Relaxed surfaces of LaRh2B2 (Fddd)

Miller indices refer to the conventional cell with roughly a = 6.1 Å, b = 9.4 Å, c = 10.7 Å. A slab's termination, or an adsorbate's site, needn't be the most stable one. Unless it was free, the lattice is the bulk crystal's, which may come from another functional.

A (111) slab (8 B, 4 La and 8 Rh atoms), relaxed in RPBE:
20
Lattice="5.66 0 0 -1.7399 5.8614 0 0 0 23.8232" pbc="T T F"
La 4.425 1.36 7.917
B 2.884 3.734 8.351
Rh 1.475 2.303 8.553
B 1.803 0.444 9.291
Rh -1.331 4.646 9.468
Rh 1.49 4.829 9.567
B 0.055 3.14 9.856
Rh 0.329 1.256 10.802
B 2.938 5.451 10.943
La 3.158 2.378 11.357
La 0.322 4.69 12.466
B 0.542 1.618 12.88
Rh 3.151 5.812 13.021
B 3.425 3.928 13.967
Rh 1.99 2.239 14.256
Rh 4.811 2.422 14.355
B 3.416 0.763 14.532
Rh 2.005 4.765 15.271
B 0.596 3.334 15.472
La -0.946 5.708 15.906

A (111) slab with H added as an adsorbate (16 B, 1 H, 8 La and 16 Rh atoms), relaxed in RPBE with the first 20 atoms held:
41
Lattice="3.9201 5.8614 0 -7.3999 5.8614 0 0 0 23.8232" pbc="T T F"
La -1.235 1.36 6.667
La -2.974 7.222 6.667
B -2.776 3.734 7.101
B -4.516 9.595 7.101
Rh 1.475 2.303 7.303
Rh -0.265 8.164 7.303
B -5.597 6.305 8.041
B 0.063 6.305 8.041
Rh -1.331 4.646 8.218
Rh -3.071 10.507 8.218
Rh -4.17 4.829 8.317
Rh 1.49 4.829 8.317
B 0.055 3.14 8.606
B -1.685 9.001 8.606
Rh 0.329 1.256 9.552
Rh -1.411 7.118 9.552
B -2.722 5.451 9.693
B 2.938 5.451 9.693
La -2.502 2.378 10.107
La -4.242 8.239 10.107
La -5.375 4.681 11.242
La 0.338 4.676 11.228
B 0.525 1.642 11.629
B -1.197 7.469 11.646
Rh -2.501 5.81 11.769
Rh 3.15 5.815 11.753
B -4.051 9.774 12.7
B -2.213 3.955 12.793
Rh -5.435 8.081 13.026
Rh 0.248 8.121 13.02
Rh -0.851 2.42 13.099
Rh -2.611 8.296 13.102
B -4.028 6.617 13.183
B 1.688 6.633 13.261
Rh 1.921 4.728 13.988
Rh -3.687 4.811 14.013
B -1.196 9.29 14.178
B 0.623 3.111 14.54
La -0.859 5.692 14.642
La -6.786 5.791 14.698
H 0.366 2.538 15.629

A (111) slab with H added as an adsorbate (16 B, 1 H, 8 La and 16 Rh atoms), relaxed in RPBE with the first 20 atoms held:
41
Lattice="3.9201 5.8614 0 -7.3999 5.8614 0 0 0 23.8232" pbc="T T F"
La -1.235 1.36 6.667
La -2.974 7.222 6.667
B -2.776 3.734 7.101
B -4.516 9.595 7.101
Rh 1.475 2.303 7.303
Rh -0.265 8.164 7.303
B -5.597 6.305 8.041
B 0.063 6.305 8.041
Rh -1.331 4.646 8.218
Rh -3.071 10.507 8.218
Rh -4.17 4.829 8.317
Rh 1.49 4.829 8.317
B 0.055 3.14 8.606
B -1.685 9.001 8.606
Rh 0.329 1.256 9.552
Rh -1.411 7.118 9.552
B -2.722 5.451 9.693
B 2.938 5.451 9.693
La -2.502 2.378 10.107
La -4.242 8.239 10.107
La -5.354 4.698 11.167
La 0.323 4.697 11.225
B 0.55 1.618 11.636
B -1.196 7.478 11.623
Rh -2.522 5.801 11.787
Rh 3.15 5.825 11.77
B -2.208 3.957 12.745
B -3.959 9.81 12.716
Rh -5.407 8.097 13.021
Rh 0.273 8.15 12.984
Rh -0.847 2.434 13.112
Rh -2.577 8.3 13.085
B -3.958 6.614 13.216
B 1.672 6.636 13.261
Rh 2.006 4.778 14.007
Rh -3.682 4.789 14.116
B 0.602 3.365 14.217
B -1.127 9.136 14.215
La -6.515 5.735 14.646
La -0.898 5.82 14.661
H -3.935 5.497 15.62

A (111) slab (16 B, 8 La and 16 Rh atoms), relaxed in RPBE with the first 20 atoms held:
40
Lattice="3.9201 5.8614 0 -7.3999 5.8614 0 0 0 23.8232" pbc="T T F"
La -1.235 1.36 6.667
La -2.974 7.222 6.667
B -2.776 3.734 7.101
B -4.516 9.595 7.101
Rh 1.475 2.303 7.303
Rh -0.265 8.164 7.303
B -5.597 6.305 8.041
B 0.063 6.305 8.041
Rh -1.331 4.646 8.218
Rh -3.071 10.507 8.218
Rh -4.17 4.829 8.317
Rh 1.49 4.829 8.317
B 0.055 3.14 8.606
B -1.685 9.001 8.606
Rh 0.329 1.256 9.552
Rh -1.411 7.118 9.552
B -2.722 5.451 9.693
B 2.938 5.451 9.693
La -2.502 2.378 10.107
La -4.242 8.239 10.107
La -5.344 4.689 11.217
La 0.319 4.689 11.217
B 0.538 1.619 11.63
B -1.202 7.479 11.631
Rh -2.513 5.814 11.77
Rh 3.148 5.815 11.771
B -2.237 3.932 12.72
B -3.979 9.791 12.719
Rh -5.417 8.101 13.006
Rh 0.245 8.102 13.008
Rh -0.855 2.425 13.108
Rh -2.594 8.286 13.108
B -3.99 6.624 13.271
B 1.671 6.624 13.276
Rh -3.659 4.77 14.02
Rh 2.001 4.766 14.02
B 0.59 3.341 14.222
B -1.149 9.205 14.222
La -6.615 5.71 14.659
La -0.95 5.714 14.656

A (111) slab with N added as an adsorbate (16 B, 8 La, 1 N and 16 Rh atoms), relaxed in RPBE with the first 20 atoms held:
41
Lattice="3.9201 5.8614 0 -7.3999 5.8614 0 0 0 23.8232" pbc="T T F"
La -1.235 1.36 6.667
La -2.974 7.222 6.667
B -2.776 3.734 7.101
B -4.516 9.595 7.101
Rh 1.475 2.303 7.303
Rh -0.265 8.164 7.303
B -5.597 6.305 8.041
B 0.063 6.305 8.041
Rh -1.331 4.646 8.218
Rh -3.071 10.507 8.218
Rh -4.17 4.829 8.317
Rh 1.49 4.829 8.317
B 0.055 3.14 8.606
B -1.685 9.001 8.606
Rh 0.329 1.256 9.552
Rh -1.411 7.118 9.552
B -2.722 5.451 9.693
B 2.938 5.451 9.693
La -2.502 2.378 10.107
La -4.242 8.239 10.107
La -5.33 4.688 11.217
La 0.307 4.685 11.261
B -1.226 7.5 11.611
B 0.531 1.637 11.651
Rh 3.162 5.793 11.749
Rh -2.514 5.815 11.773
B -2.261 3.925 12.73
B -4.014 9.779 12.715
Rh 0.233 8.074 12.984
Rh -0.879 2.405 13.081
Rh -5.44 8.117 13.055
Rh -2.618 8.277 13.103
B 1.675 6.622 13.219
B -4.015 6.638 13.301
Rh -3.7 4.753 13.998
Rh 2.055 4.841 14.046
B -1.162 9.159 14.211
B 0.481 3.279 14.421
La -6.628 5.666 14.64
La -1.02 5.708 14.863
N 0.541 4.167 15.471

A (111) slab with N added as an adsorbate (16 B, 8 La, 1 N and 16 Rh atoms), relaxed in RPBE with the first 20 atoms held:
41
Lattice="3.9201 5.8614 0 -7.3999 5.8614 0 0 0 23.8232" pbc="T T F"
La -1.235 1.36 6.667
La -2.974 7.222 6.667
B -2.776 3.734 7.101
B -4.516 9.595 7.101
Rh 1.475 2.303 7.303
Rh -0.265 8.164 7.303
B -5.597 6.305 8.041
B 0.063 6.305 8.041
Rh -1.331 4.646 8.218
Rh -3.071 10.507 8.218
Rh -4.17 4.829 8.317
Rh 1.49 4.829 8.317
B 0.055 3.14 8.606
B -1.685 9.001 8.606
Rh 0.329 1.256 9.552
Rh -1.411 7.118 9.552
B -2.722 5.451 9.693
B 2.938 5.451 9.693
La -2.502 2.378 10.107
La -4.242 8.239 10.107
La -5.389 4.728 11.295
La 0.285 4.682 11.311
B 0.52 1.643 11.625
B -1.254 7.553 11.587
Rh -2.502 5.797 11.744
Rh 3.135 5.818 11.774
B -2.333 3.902 12.714
B -4.102 9.751 12.705
Rh -5.454 8.086 13.02
Rh 0.235 8.067 12.979
Rh -2.626 8.267 13.036
Rh -0.886 2.408 13.105
B -4.004 6.63 13.21
B 1.621 6.632 13.219
Rh -3.8 4.736 13.943
Rh 1.914 4.81 14.032
B 0.505 3.421 14.178
B -0.953 8.871 14.605
La -1.444 6.007 14.912
La -2.88 10.588 15.147
N -1.925 8.352 15.458
